Relaxed structures: amorphous SiO2/HfO2 with an oxide layer of 75% Ho and 25% Sc

Each slab has the added oxide between SiO2 below and HfO2 above. Learned potentials melted, quenched and relaxed it. DFT then relaxed only its middle, for up to 12 steps.

A slab (Hf24Ho6O108Sc2Si24), relaxed in r2SCAN:
164
Lattice="10.5 0 0 0 10.5 0 0 0 29" pbc="T T F"
O 3.771 7.743 5.222
O 9.585 5.311 5.325
O 9.465 2.635 5.448
O 9.933 0.17 5.5
O 1.26 6.575 5.499
O 5.697 9.625 5.502
O 1.648 9.165 5.6
O 7.476 1.032 5.863
Si 2.315 7.725 5.918
O 9.752 8.157 5.878
O 6.062 6.858 5.993
Si 5.131 8.196 6.009
Si 10.224 6.617 6.063
Si 9.016 1.282 6.216
O 4.958 1.707 6.199
Si 0.182 9.459 6.216
Si 6.038 0.501 6.325
Si 9.757 3.975 6.253
O 5.662 4.224 6.567
O 0.708 3.971 6.971
Si 4.71 3.021 7.137
O 3.136 3.356 7.165
Si 5.891 5.716 7.167
O 8.655 4.036 7.442
O 2.402 7.455 7.528
O 9.818 6.382 7.635
O 4.741 8.423 7.58
O 9.345 1.273 7.837
O 0.458 9.829 7.792
O 6.136 0.165 7.885
Si 1.774 3.389 8.036
O 4.539 5.926 8.059
O 7.151 5.95 8.156
Si 8.667 5.42 8.276
Si 3.788 7.325 8.335
O 1.317 1.88 8.467
Si 0.189 0.711 8.625
O 5.104 2.772 8.681
Si 5.397 1.109 9.123
O 1.973 4.301 9.36
O 3.981 0.706 9.746
O 8.919 5.399 9.877
O 3.719 7.683 9.87
O 9.804 7.881 9.957
O 10.364 0.161 10.107
O 6.426 1.026 10.427
Si 10.487 9.145 10.688
Si 2.435 4.601 10.899
Si 9.153 6.652 10.865
O 1.544 8.814 10.899
O 4.073 4.342 11.043
Si 2.708 7.682 11.102
O 2.136 6.164 11.23
Ho 3.376 1.716 11.568
O 7.902 7.421 11.604
O 1.818 3.482 11.878
Si 6.566 0.659 11.995
O 10.067 6.171 12.095
O 9.878 9.165 12.213
O 6.521 4.383 12.363
O 3.406 8.278 12.398
O 7.391 9.845 12.388
Si 4.88 4.372 12.499
O 1.784 0.888 12.628
Si 8.364 8.604 12.638
O 5.072 0.284 12.654
O 7.319 1.879 12.718
O 4.535 2.894 13.107
Si 7.4 3.384 13.32
O 4.344 5.571 13.418
Sc 1.648 9.598 13.465
O 8.954 3.746 13.622
Ho 0.91 2.546 13.851
Hf 10.436 6.36 14.005
Sc 3.692 7.293 14.079
O 1.472 7.526 14.118
O 8.509 8.082 14.159
Si 4.888 10.039 14.179
O 5.455 8.504 14.332
O 3.33 9.906 14.512
O 0.836 4.71 14.581
O 0.32 10.299 14.73
O 6.783 3.417 14.859
O 5.78 0.483 15.169
O 2.631 2.749 15.208
Ho 4.778 2.498 15.349
O 10.17 2.211 15.816
Ho 8.75 3.818 15.845
O 9.414 6.061 15.779
Ho 7.106 8.568 15.772
O 3.452 6.471 15.946
Ho 2.17 4.522 16.271
Hf 10.252 0.297 16.45
O 6.27 6.311 16.359
Si 4.699 6.027 16.819
O 4.461 4.41 17.041
O 8.301 10.272 17.011
O 5.654 9.405 17.343
O 0.308 8.67 17.351
O 4.995 1.933 17.54
O 7.895 2.461 17.478
Hf 10.004 6.837 17.499
O 1.274 0.595 17.717
O 1.28 6.049 17.726
O 8.163 7.789 17.705
Hf 6.605 0.787 17.803
O 1.419 3.632 18.218
O 8.76 5.108 18.224
O 4.841 6.857 18.235
Hf 6.932 6.247 18.354
Hf 1.302 1.919 19.095
Hf 4.755 3.293 19.083
Hf 4.921 8.78 19.097
Hf 1.343 8.961 19.146
O 3.193 9.702 19.111
Hf 8.181 3.364 19.213
O 6.424 4.563 19.229
Hf 8.515 9.093 19.338
O 6.746 10.087 19.444
O 3.503 4.79 19.536
Hf 1.759 5.373 19.537
O 10.173 10.107 19.609
O 6.544 2.121 19.673
O 9.923 2.388 19.737
O 2.56 7.28 19.749
O 10.088 7.405 19.654
O 3.175 2.091 19.771
O 6.703 7.557 19.802
O 1.304 3.469 21.37
O 4.81 3.468 21.364
O 8.308 3.469 21.367
O 1.309 8.72 21.38
O 4.811 8.72 21.38
O 8.312 8.723 21.381
O 1.308 0.942 21.567
O 4.809 0.94 21.566
O 8.309 0.941 21.574
O 1.31 6.194 21.568
O 4.81 6.194 21.563
O 8.309 6.196 21.568
Hf 3.059 2.058 21.85
Hf 6.559 2.057 21.852
Hf 10.058 2.059 21.856
Hf 3.06 7.311 21.861
Hf 6.559 7.311 21.86
Hf 10.06 7.312 21.862
Hf 4.809 4.721 22.948
Hf 1.308 4.722 22.954
Hf 8.307 4.721 22.952
Hf 1.309 9.976 22.963
Hf 4.808 9.975 22.963
Hf 8.309 9.973 22.967
O 3.06 3.429 23.319
O 6.557 3.427 23.321
O 10.055 3.429 23.327
O 3.059 8.681 23.334
O 6.56 8.679 23.336
O 10.062 8.681 23.337
O 3.059 0.625 23.384
O 6.555 0.622 23.388
O 10.06 0.624 23.388
O 3.061 5.87 23.381
O 6.556 5.868 23.381
O 10.058 5.869 23.382

A slab (Hf24Ho6O108Sc2Si24), relaxed in r2SCAN:
164
Lattice="10.5 0 0 0 10.5 0 0 0 29" pbc="T T F"
O 0.125 0.099 5.266
O 0.422 7.996 5.324
O 2.744 9.601 5.473
O 8.546 9.056 5.57
O 8.246 1.367 5.691
Si 1.164 9.407 5.732
O 8.871 6.288 5.833
O 7.656 3.997 5.875
Si 9.131 0.048 5.973
Si 9.46 7.758 6.054
O 4.395 0.877 6.423
O 6.388 6.367 6.41
O 4.925 8.612 6.488
Si 7.702 5.45 6.609
Si 7.792 2.586 6.68
Si 3.871 9.848 6.658
O 3.899 6.18 7.13
O 3.931 3.467 7.234
Si 5.206 7.167 7.171
O 6.352 2.299 7.334
O 1.158 9.436 7.344
Si 4.771 2.083 7.466
O 9.299 10.493 7.602
O 9.624 7.905 7.689
O 8.867 2.793 7.891
Si 3.706 4.853 8.066
Si 10.282 9.322 8.15
O 7.91 5.144 8.215
O 3.472 9.816 8.246
O 5.641 7.363 8.736
O 2.251 5.004 8.765
O 4.45 1.598 8.979
Si 8.786 3.986 9.002
O 4.866 4.947 9.204
O 10.26 4.478 9.266
Si 3.887 0.125 9.614
O 0.065 9.378 9.701
Si 1.225 4.577 9.972
Si 5.137 6.458 9.982
O 8.026 3.631 10.413
O 2.589 0.616 10.472
O 1.555 3.045 10.466
O 4.652 9.69 10.606
Ho 5.532 3.435 10.807
O 3.961 7.079 10.802
O 6.228 5.821 11.04
O 1.171 5.645 11.109
Si 1.727 1.7 11.315
Si 0.057 9.755 11.262
O 0.362 0.848 11.498
O 3.869 4.316 11.71
O 8.984 9.77 11.704
O 5.41 1.679 11.847
O 1.023 8.716 12.046
Ho 3.314 8.673 12.046
Si 8.486 3.622 12.069
O 8.527 2.027 12.32
O 9.64 4.54 12.587
Si 8.565 0.485 12.736
O 7.014 4.134 12.671
Si 6.481 5.716 12.677
O 2.33 1.937 12.806
Ho 0.489 6.409 12.948
Si 3.555 5.162 13.023
Si 5.565 0.797 13.146
O 2.701 6.519 13.141
O 7.018 10.497 13.079
O 7.323 6.93 13.151
O 4.467 10.115 13.42
O 5.108 5.534 13.589
O 9.362 0.133 14.046
O 3.078 4.032 14.184
Si 2.294 2.548 14.309
Ho 7.659 8.675 14.319
O 9.591 7.624 14.478
O 5.568 1.542 14.589
O 0.825 2.602 14.939
O 0.478 5.632 15.175
O 3.171 1.776 15.435
O 5.524 8.545 15.395
Hf 4.464 0.042 15.681
Ho 5.026 4.252 15.654
O 8.522 5.381 15.682
Si 9.704 6.537 15.651
O 2.935 9.355 15.825
Sc 9.762 0.463 15.949
Sc 10.014 3.836 15.856
O 8.778 2.192 16.004
O 3.626 6.174 15.952
Si 4.855 7.251 16.161
O 8.413 9.395 16.171
O 6.055 6.133 16.263
O 9.537 6.968 17.25
O 1.006 0.317 17.35
O 6.454 3.815 17.32
O 6.332 0.507 17.415
O 1.113 4.094 17.411
O 3.815 3.951 17.457
O 3.76 0.459 17.619
Ho 2.356 2.192 17.64
O 1.562 7.432 17.649
O 4.348 7.873 17.606
Hf 7.667 5.679 17.685
O 9.01 3.993 17.751
Hf 2.456 5.648 17.781
Hf 2.461 9.237 17.815
O 8.964 0.588 17.919
Hf 7.756 2.28 17.891
Hf 7.643 9.466 18.011
O 7.061 7.575 18.074
Hf 5.059 3.915 19.131
Hf 10.436 7.389 19.131
Hf 10.437 0.429 19.244
Hf 5.031 0.541 19.195
Hf 10.365 3.988 19.236
O 6.22 5.582 19.241
O 0.912 2.212 19.29
O 6.226 2.241 19.34
Hf 5.369 7.512 19.299
O 1.031 5.687 19.397
O 3.691 5.753 19.443
O 0.989 9.204 19.356
O 6.199 9.397 19.528
O 3.673 2.268 19.579
O 8.943 5.825 19.563
O 8.986 9.14 19.554
O 3.652 9.277 19.598
O 8.881 2.359 19.66
O 4.804 0.504 21.265
O 10.056 0.506 21.277
O 4.804 4.011 21.27
O 10.055 4.008 21.278
O 4.803 7.504 21.267
O 10.056 7.503 21.277
O 2.277 0.504 21.463
O 7.528 0.505 21.467
O 2.274 4.008 21.457
O 7.529 4.006 21.467
O 2.273 7.502 21.463
O 7.528 7.506 21.469
Hf 3.393 2.257 21.745
Hf 3.394 5.756 21.75
Hf 3.392 9.254 21.747
Hf 8.646 2.255 21.757
Hf 8.646 5.758 21.761
Hf 8.644 9.256 21.759
Hf 0.811 0.504 22.858
Hf 6.054 0.504 22.851
Hf 0.812 4.005 22.858
Hf 6.058 4.006 22.855
Hf 0.809 7.503 22.861
Hf 6.053 7.505 22.855
O 4.761 2.256 23.219
O 10.015 2.256 23.232
O 4.76 5.764 23.228
O 10.013 5.761 23.237
O 4.761 9.257 23.22
O 10.017 9.257 23.23
O 1.958 2.258 23.274
O 7.202 2.255 23.279
O 1.958 5.751 23.281
O 7.201 5.754 23.283
O 1.959 9.252 23.28
O 7.202 9.256 23.283

A slab (Hf24Ho6O108Sc2Si24), relaxed in r2SCAN:
164
Lattice="10.5 0 0 0 10.5 0 0 0 29" pbc="T T F"
O 7.008 1.477 5.248
O 7.602 4.289 5.281
O 7.91 9.407 5.333
O 3.692 1.853 5.448
O 3.615 4.779 5.549
O 8.846 6.849 5.506
O 2.352 7.379 5.624
O 5.194 10.15 5.652
O 0.074 8.82 5.857
Si 6.789 10.482 5.893
Si 7.038 2.917 6.018
O 2.514 9.981 5.95
Si 9.007 8.393 6.059
Si 3.836 0.393 6.202
Si 3.943 3.288 6.203
Si 7.943 5.652 6.154
Si 1.629 8.667 6.345
Si 2.973 6.073 6.371
O 6.534 6.389 6.466
O 5.534 3.272 6.559
O 1.665 5.462 7.122
O 8.116 2.613 7.184
O 2.869 3.189 7.433
O 4.109 6.675 7.377
O 8.678 5.124 7.518
O 6.96 10.434 7.513
O 0.127 3.354 7.736
O 8.649 8.45 7.658
O 3.984 0.674 7.808
Si 5.672 6.67 7.797
Si 1.584 4.051 7.901
Si 9.042 3.619 8.032
O 1.655 8.47 7.971
Si 7.398 9.168 8.434
O 6.181 8.06 8.493
O 5.913 5.393 8.765
Si 3.743 0.187 9.377
O 1.849 4.351 9.491
Si 1.847 8.141 9.529
O 8.803 3.549 9.609
O 2.86 9.369 9.822
O 7.684 9.885 9.857
O 5.202 10.398 9.965
O 2.583 6.78 10.101
O 0.313 7.961 10.115
O 3.044 1.399 10.169
Si 5.773 5.42 10.379
Si 2.751 5.213 10.495
O 4.309 4.765 10.589
Si 6.528 0.023 10.862
Si 8.634 4.272 11.045
O 5.731 6.915 11.035
O 7.039 4.742 11.117
O 9.721 5.572 11.102
O 8.289 7.653 11.15
Si 9.844 7.221 11.209
O 6.691 1.372 11.646
Si 2.51 1.411 11.715
O 1.161 2.252 11.798
Si 6.848 7.736 11.874
O 6.47 9.314 12.031
O 2.308 4.879 12.077
O 8.856 3.318 12.271
O 2.425 10.487 12.425
O 3.619 2.405 12.523
O 0.027 7.599 12.63
Si 3.163 3.834 13.144
Ho 10.454 2.617 13.433
Sc 0.978 6.014 13.414
O 6.817 7.311 13.439
O 4.6 4.449 13.525
Ho 6.144 2.279 13.572
Ho 1.393 9.317 13.822
O 2.459 7.138 13.889
O 5.068 0.394 14.063
O 0.063 0.522 14.33
O 2.035 3.679 14.32
Sc 5.978 5.633 14.265
O 10.149 4.916 14.371
Ho 6.692 9.545 14.405
O 7.727 0.995 14.491
O 7.256 4.176 14.555
O 2.789 9.541 15.504
O 0.497 7.805 15.588
O 8.682 9.229 15.639
O 10.049 2.731 15.723
Hf 4.11 0.554 15.811
Hf 9.215 0.816 15.783
O 5.268 2.331 15.761
Hf 8.803 4.609 15.79
O 5.051 6.401 15.828
Ho 2.825 7.278 15.94
O 8.559 6.608 16.015
Si 9.495 7.903 16.124
O 5.584 9.528 16.284
Hf 1.474 3.522 16.465
O 2.537 1.828 16.726
O 2.39 5.222 16.792
O 7.881 1.748 17.245
O 7.013 4.628 17.254
O 10.157 4.617 17.387
Hf 6.079 2.778 17.513
O 10.113 0.364 17.707
Hf 5.509 5.959 17.672
O 9.674 8.216 17.819
O 4.679 0.746 17.898
O 3.994 7.762 17.852
O 4.625 4.214 18.015
Hf 5.445 9.357 18.266
Si 10.492 9.527 18.476
O 6.599 7.424 18.55
O 1.55 3.308 18.719
O 1.545 9.249 18.75
Ho 2.858 1.076 19.036
O 7.241 9.825 19.076
Hf 8.193 1.256 19.234
Hf 3.135 4.428 19.349
Hf 10.419 4.542 19.273
O 6.616 2.258 19.402
Hf 8.266 7.918 19.439
O 1.595 5.984 19.477
Hf 2.781 7.697 19.475
O 9.542 2.742 19.825
O 4.231 6.18 19.815
O 9.316 6.221 19.834
O 4.046 9.505 19.81
O 3.886 2.672 19.931
O 9.636 9.564 19.872
O 2.921 0.927 21.512
O 8.171 0.91 21.511
O 2.921 4.421 21.505
O 8.171 4.411 21.506
O 2.921 7.929 21.509
O 8.171 7.914 21.509
O 0.2 0.92 21.707
O 5.45 0.918 21.704
O 0.2 4.418 21.707
O 5.45 4.418 21.701
O 0.198 7.923 21.709
O 5.45 7.921 21.703
Hf 4.335 2.669 21.99
Hf 9.586 2.667 21.993
Hf 4.338 6.17 21.987
Hf 9.588 6.167 21.992
Hf 4.334 9.67 21.994
Hf 9.584 9.67 21.996
Hf 1.671 0.923 23.099
Hf 6.92 0.913 23.096
Hf 1.676 4.421 23.093
Hf 6.923 4.413 23.091
Hf 1.673 7.924 23.096
Hf 6.921 7.914 23.094
O 0.525 2.672 23.523
O 2.968 2.676 23.467
O 5.774 2.666 23.518
O 8.215 2.662 23.464
O 0.53 6.172 23.518
O 2.971 6.173 23.459
O 5.777 6.167 23.515
O 8.22 6.158 23.464
O 0.523 9.675 23.525
O 2.966 9.674 23.469
O 5.773 9.666 23.522
O 8.215 9.659 23.47

A slab (Hf24Ho6O108Sc2Si24), relaxed in r2SCAN:
164
Lattice="10.5 0 0 0 10.5 0 0 0 29" pbc="T T F"
O 0.666 5.363 5.19
O 9.705 2.914 5.272
O 4.953 0.424 5.631
O 2.442 7.147 5.56
O 10.183 0.298 5.699
O 7.594 1.298 5.71
O 0.193 8.203 5.796
O 2.316 9.972 5.797
Si 9.18 1.547 6.049
Si 10.303 4.247 6.006
O 4.221 5.457 6.038
Si 0.956 6.766 6.013
O 5.508 2.968 6.166
Si 6.073 1.426 6.313
O 6.653 5.391 6.303
O 4.506 8.368 6.258
Si 0.749 9.684 6.262
Si 3.874 9.891 6.333
O 9.153 5.271 6.464
Si 3.725 6.947 6.496
Si 5.353 4.503 6.683
O 0.578 3.699 7.327
Si 7.882 5.614 7.309
O 9.308 1.839 7.647
O 0.909 6.389 7.613
O 6.154 0.969 7.878
O 0.769 9.697 7.896
O 3.804 10.355 7.898
O 7.91 7.113 7.959
O 3.369 6.848 8.092
O 5.13 4.514 8.304
Si 10.492 2.656 8.422
O 7.689 4.542 8.53
Si 4.909 0.551 8.847
O 1.204 1.643 8.8
Si 2.011 6.292 8.798
Si 0.98 0.08 9.244
Si 6.329 4.706 9.387
O 2.082 4.824 9.478
Si 7.787 7.138 9.607
O 10.321 3.429 9.849
O 1.35 7.25 9.927
O 4.431 1.544 10.041
O 6.486 6.211 10.009
O 9.219 6.531 10.017
O 5.41 9.947 9.964
O 2.11 9.884 10.176
O 10.183 0.171 10.287
O 7.626 8.519 10.429
O 6.374 3.584 10.496
Si 1.05 4.213 10.596
Si 0.065 6.851 10.841
Si 5.051 0.409 11.298
O 0.413 5.399 11.495
O 1.965 3.411 11.666
Si 2.407 9.617 11.748
Si 10.079 0.263 11.895
O 10.307 7.984 11.911
Si 5.86 3.318 11.981
Si 7.419 8.96 11.972
O 3.675 0.024 12.139
O 5.7 1.714 12.193
O 4.519 4.183 12.197
O 2.647 8.116 12.283
O 6.225 9.983 12.272
O 8.74 9.942 12.448
O 1.069 10.289 12.546
O 9.807 1.598 12.738
Si 3.017 4.038 12.763
O 7.039 3.558 13.042
O 7.559 7.829 13.096
O 2.6 5.551 13.264
Ho 7.537 1.295 13.598
Si 2.648 7.2 13.66
Hf 9.536 7.786 13.76
O 2.924 2.97 13.952
O 9.25 5.936 14.031
Ho 1.163 1.464 14.255
O 1.127 7.315 14.276
O 3.891 7.635 14.577
Sc 0.623 5.312 14.847
O 0.421 3.34 14.879
Ho 7.418 4.633 14.891
O 6.483 0.396 15.335
O 8.007 2.585 15.388
O 5.491 3.515 15.642
O 10.061 0.986 15.741
O 9.369 8.393 15.686
Ho 5.403 8.279 15.987
O 2.406 1.252 16.085
Ho 3.378 3.359 16.063
O 2.196 5.282 16.064
O 6.858 6.305 16.204
O 9.414 4.965 16.262
Hf 9.779 2.897 16.469
Hf 6.318 1.887 16.609
Hf 8.839 6.809 16.933
Ho 9.217 10.213 17.316
O 4.729 6.982 17.505
O 7.616 8.622 17.519
O 4.129 9.4 17.502
O 7.394 3.694 17.625
O 4.497 1.854 17.706
O 0.907 3.67 17.659
Hf 2.683 0.233 17.758
O 0.883 9.737 17.814
O 4.024 4.493 17.997
Sc 1.947 5.484 18.004
O 0.159 6.881 17.974
Hf 5.979 5.482 18.101
O 7.316 1.111 18.207
O 9.707 1.781 18.396
O 7.935 6.254 18.652
O 2.373 1.625 19.212
O 2.459 6.995 19.217
Hf 4.206 8.087 19.221
Hf 7.828 2.752 19.289
Hf 4 3.011 19.335
Hf 0.837 8.301 19.263
Hf 0.67 2.771 19.402
Hf 7.424 8.062 19.439
O 5.937 3.783 19.748
O 5.742 6.705 19.717
O 9.36 9.053 19.696
O 5.858 9.292 19.844
O 2.553 9.435 19.786
O 9.437 3.869 19.879
O 2.293 4.122 19.85
O 0.65 2.854 21.485
O 4.153 2.851 21.48
O 7.651 2.855 21.479
O 0.658 8.104 21.466
O 4.153 8.103 21.477
O 7.652 8.105 21.47
O 0.656 0.134 21.663
O 4.157 0.13 21.676
O 7.654 0.133 21.671
O 0.658 5.379 21.669
O 4.155 5.379 21.67
O 7.656 5.383 21.668
Hf 9.405 9.52 21.949
Hf 2.406 4.264 21.963
Hf 5.905 4.265 21.959
Hf 9.404 4.267 21.964
Hf 2.405 9.516 21.955
Hf 5.906 9.517 21.961
Hf 0.654 1.599 23.064
Hf 4.156 1.602 23.065
Hf 7.655 1.604 23.063
Hf 4.157 6.85 23.06
Hf 0.658 6.856 23.053
Hf 7.656 6.855 23.055
O 2.405 2.896 23.439
O 5.903 2.896 23.434
O 9.399 2.9 23.441
O 2.4 8.148 23.43
O 5.909 8.145 23.433
O 9.406 8.15 23.42
O 2.401 0.453 23.484
O 5.908 0.454 23.491
O 9.407 0.456 23.481
O 2.408 5.705 23.485
O 5.906 5.704 23.483
O 9.407 5.71 23.483

A slab (Hf24Ho6O108Sc2Si24), relaxed in r2SCAN:
164
Lattice="10.5 0 0 0 10.5 0 0 0 29" pbc="T T F"
O 6.724 8.22 5.045
O 9.567 7.525 5.066
O 1.742 6.793 5.522
O 4.538 7.1 5.566
Si 8.147 7.855 5.834
Si 0.199 6.823 6.045
Si 5.357 8.448 5.983
O 7.968 3.675 6.215
O 10.166 5.298 6.294
Si 3.17 6.574 6.294
O 4.016 9.436 6.325
O 6.979 1.038 6.507
O 5.403 3.307 6.495
O 3.407 5.007 6.546
O 8.493 9.266 6.616
O 7.877 6.436 6.679
Si 6.842 2.643 6.843
Si 8.683 5.002 6.9
O 6.141 8.973 7.34
Si 7.304 10.127 7.328
O 0.11 7.643 7.446
Si 4.506 4.257 7.462
O 3.148 7.397 7.699
Si 3.329 9.028 7.774
O 1.824 9.548 8.023
O 5.345 5.358 8.375
O 6.963 2.756 8.453
O 3.683 3.305 8.473
O 8.854 4.557 8.474
Si 0.592 8.653 8.61
O 7.638 0.006 8.854
O 9.391 1.949 9.1
O 4.172 9.455 9.089
O 10.077 9.801 9.094
Si 8.359 3.195 9.189
Si 9.053 0.422 9.532
O 0.761 7.677 9.847
Si 5.3 5.679 9.994
Si 3.355 3.464 10.085
O 4.417 6.998 10.143
Si 4.358 8.586 10.488
O 2.022 4.277 10.558
O 4.558 4.399 10.682
O 3.256 2.02 10.818
O 8.235 3.46 10.767
O 6.695 5.863 10.804
O 9.116 0.46 11.133
O 8.758 7.358 11.209
Si 10.372 7.446 11.168
O 5.627 9.016 11.309
O 2.993 8.678 11.4
O 0.275 5.977 11.556
Si 1.245 4.768 11.912
O 6.755 1.001 12.044
Si 7.678 6.387 11.995
O 0.348 8.689 12.118
O 0.11 3.617 12.223
Si 9.001 3.615 12.169
Si 2.982 1.476 12.341
O 1.879 0.279 12.445
Si 8.32 0.83 12.463
Si 1.933 9.142 12.492
O 8.374 5.018 12.771
O 4.391 0.853 12.883
Si 5.754 1.753 13.128
O 8.706 2.296 13.099
O 5.558 3.304 13.065
O 2.096 5.313 13.16
O 7.075 7.188 13.231
O 2.521 2.646 13.334
Ho 6.328 9.22 13.252
O 8.431 10.088 13.48
Ho 3.965 4.509 13.852
O 1.914 8.565 13.983
Ho 10.214 8.953 14.435
O 6.34 1.156 14.513
O 4.315 6.441 14.741
O 10.092 6.734 14.661
O 4.892 9.072 14.866
Ho 8.764 5.12 15.229
O 10.197 0.715 15.318
Ho 1.381 2.232 15.255
Ho 1.697 6.568 15.399
O 2.954 4.144 15.7
Si 4.691 7.672 15.703
O 7.424 3.412 15.821
O 10.402 3.856 15.777
Sc 5.139 0.377 15.93
Sc 8.354 1.202 15.895
O 3.436 1.509 15.961
O 7.103 10.04 16.195
O 0.557 8.422 16.312
O 3.282 7.901 16.539
O 5.94 7.513 16.747
Hf 3.702 3.076 17.222
O 5.567 1.975 17.37
O 1.316 5.522 17.517
O 1.628 2.682 17.583
O 8.604 5.126 17.584
O 8.852 2.474 17.673
O 5.181 4.585 17.718
Hf 6.998 3.532 17.752
O 1.706 10.456 17.839
O 8.839 10.463 17.773
Hf 10.484 3.89 17.867
Hf 7.051 8.946 17.901
O 4.999 9.911 17.858
Hf 10.473 9.224 17.957
O 8.898 7.911 18.245
Hf 3.12 8.996 18.249
O 1.322 8.069 18.963
O 3.597 2.169 19.141
Hf 5.172 5.948 19.25
O 3.707 7.314 19.167
Hf 5.287 0.969 19.276
Hf 1.719 1.308 19.326
Hf 1.855 6.186 19.306
Hf 8.474 6.253 19.289
O 6.691 7.319 19.259
Hf 8.812 1.229 19.351
O 6.968 2.195 19.43
O 0.014 2.454 19.523
O 6.989 4.848 19.707
O 10.405 5.221 19.672
O 6.958 10.131 19.67
O 3.399 4.903 19.79
O 10.454 10.355 19.812
O 3.432 10.246 19.851
O 1.695 0.881 21.43
O 5.206 0.882 21.427
O 8.7 0.887 21.427
O 1.703 6.13 21.422
O 5.198 6.133 21.424
O 8.699 6.135 21.421
O 1.7 3.601 21.618
O 5.199 3.603 21.614
O 8.7 3.608 21.622
O 1.698 8.853 21.619
O 5.199 8.854 21.623
O 8.698 8.858 21.618
Hf 3.45 4.719 21.905
Hf 6.949 4.721 21.904
Hf 10.451 4.719 21.904
Hf 3.448 9.967 21.91
Hf 6.949 9.973 21.912
Hf 10.448 9.973 21.911
Hf 1.699 2.134 23.012
Hf 5.2 2.135 23.009
Hf 8.699 2.135 23.013
Hf 1.698 7.38 23.008
Hf 5.198 7.382 23.01
Hf 8.698 7.385 23.006
O 3.451 0.838 23.379
O 6.953 0.84 23.387
O 10.446 0.839 23.387
O 3.45 3.28 23.435
O 6.947 3.283 23.433
O 10.45 3.282 23.436
O 3.449 6.086 23.38
O 6.948 6.089 23.379
O 10.451 6.089 23.376
O 3.446 8.529 23.438
O 6.949 8.531 23.436
O 10.447 8.53 23.435

A slab (Hf24Ho6O108Sc2Si24), relaxed in r2SCAN:
164
Lattice="10.5 0 0 0 10.5 0 0 0 29" pbc="T T F"
O 8.241 4.316 5.283
O 5.349 4.508 5.416
O 0.232 5.026 5.402
O 10.277 2.437 5.805
O 2.716 5.594 5.816
O 0.695 7.567 5.873
Si 9.689 3.949 5.989
Si 6.854 4.629 6.098
O 0.072 10.287 6.051
O 8.18 1.117 6.245
Si 1.188 6.043 6.22
O 2.595 9.152 6.232
Si 3.985 4.705 6.341
O 5.634 1.477 6.465
Si 0.996 9.025 6.54
Si 9.772 1.103 6.603
O 3.477 3.138 6.58
O 6.851 6.189 6.608
O 5.046 8.304 7.044
Si 7.044 1.832 7.16
O 6.988 3.467 7.249
Si 4.295 1.884 7.277
Si 3.743 9.258 7.381
Si 5.669 6.847 7.547
O 3.729 0.395 7.595
O 9.613 4.097 7.616
O 4.532 5.652 7.592
O 0.929 5.877 7.831
O 0.747 9.041 8.15
O 9.845 1.242 8.255
O 7.288 1.22 8.656
O 4.702 2.615 8.662
Si 10.188 5.199 8.654
O 3.22 8.6 8.774
O 8.946 6.193 8.939
O 6.398 7.083 8.972
O 8.358 9.094 9.023
Si 8.596 0.319 9.098
Si 7.959 7.445 9.417
Si 1.747 8.569 9.415
O 3.042 4.707 9.621
Si 4.113 3.502 9.918
O 0.416 4.739 10.02
O 1.578 7.083 10.052
Si 1.834 5.498 10.393
O 1.711 9.666 10.613
O 8.706 0.66 10.662
O 5.377 4.106 10.741
O 3.309 2.479 10.896
O 7.957 7.162 11.001
O 2.103 5.37 11.978
Si 2.437 9.787 12.085
Si 8.318 0.207 12.156
O 3.728 0.354 12.306
Si 5.783 4.022 12.313
O 8.787 9.128 12.294
Si 3.645 1.985 12.396
O 3.252 8.431 12.41
Si 7.889 7.762 12.491
O 7.349 4.099 12.585
O 6.914 0.417 12.894
O 5.046 2.657 12.902
O 6.382 8.028 12.923
O 1.338 10.326 13.111
O 9.379 0.837 13.189
O 5.092 5.217 13.18
O 0.083 4.512 13.352
Si 1.341 5.576 13.395
O 2.541 2.475 13.474
Sc 4.737 8.817 13.546
O 8.803 6.978 13.593
O 1.107 7.152 13.749
Ho 0.367 2.175 13.999
Hf 8.644 4.699 14.032
Ho 10.278 9.226 14.095
O 2.303 5.222 14.7
Si 5.408 5.802 14.661
O 8.786 2.893 14.755
O 4.53 7.16 14.83
Ho 7.745 0.913 14.889
O 7.008 5.89 14.985
O 3.227 9.195 15.21
O 8.206 9.194 15.241
Ho 3.32 3.267 15.399
Sc 2.393 7.202 15.366
O 10.443 0.675 15.526
O 9.472 5.477 15.719
O 4.898 4.742 15.789
O 5.818 1.349 15.851
Hf 8.502 7.285 15.881
O 0.083 8.165 15.963
O 2.818 1.238 16.146
O 1.207 3.151 16.142
Si 3.083 10.206 16.412
Hf 0.623 1.425 17.202
Ho 0.312 4.872 17.309
O 1.853 6.809 17.376
O 7.092 7.206 17.432
O 1.839 9.884 17.437
O 4.275 10.034 17.594
Hf 5.529 1.45 17.735
O 4.15 3.088 17.699
O 9.579 6.828 17.822
O 9.85 2.932 17.891
Ho 5.593 4.864 17.904
O 4.511 6.827 18.014
Hf 0.4 8.402 17.971
O 9.875 10.231 17.99
O 6.872 2.778 18.236
O 6.797 10.37 18.225
Hf 5.761 8.493 18.314
O 1.859 1.473 19.014
O 1.917 4.735 18.953
Hf 2.947 6.55 19.206
Hf 8.5 3.306 19.334
O 7.218 5.046 19.269
Hf 3.038 3.137 19.384
Hf 8.302 6.682 19.367
Hf 2.953 10.145 19.393
Hf 8.451 10.104 19.382
O 1.881 8.363 19.481
O 7.11 8.345 19.743
O 4.362 1.319 19.759
O 4.312 4.866 19.805
O 9.659 4.973 19.801
O 9.665 8.427 19.808
O 4.4 8.645 19.837
O 9.13 1.423 19.921
O 3.161 3.18 21.474
O 8.41 3.173 21.475
O 3.16 6.675 21.474
O 8.409 6.677 21.474
O 3.159 10.174 21.473
O 8.409 10.176 21.475
O 0.44 3.175 21.67
O 5.689 3.175 21.672
O 0.438 6.671 21.671
O 5.689 6.676 21.669
O 0.436 10.173 21.671
O 5.689 10.176 21.671
Hf 4.577 1.424 21.955
Hf 9.825 1.425 21.957
Hf 4.575 4.926 21.957
Hf 9.825 4.922 21.957
Hf 4.575 8.426 21.956
Hf 9.824 8.422 21.956
Hf 1.913 3.174 23.06
Hf 7.162 3.174 23.061
Hf 1.912 6.672 23.06
Hf 7.161 6.675 23.059
Hf 1.911 10.173 23.058
Hf 7.163 10.175 23.061
O 3.209 1.426 23.426
O 8.46 1.428 23.432
O 3.209 4.928 23.433
O 8.456 4.926 23.429
O 3.21 8.424 23.431
O 8.46 8.425 23.433
O 0.768 1.424 23.483
O 6.017 1.424 23.486
O 0.766 4.923 23.487
O 6.015 4.926 23.484
O 0.768 8.423 23.481
O 6.018 8.427 23.483
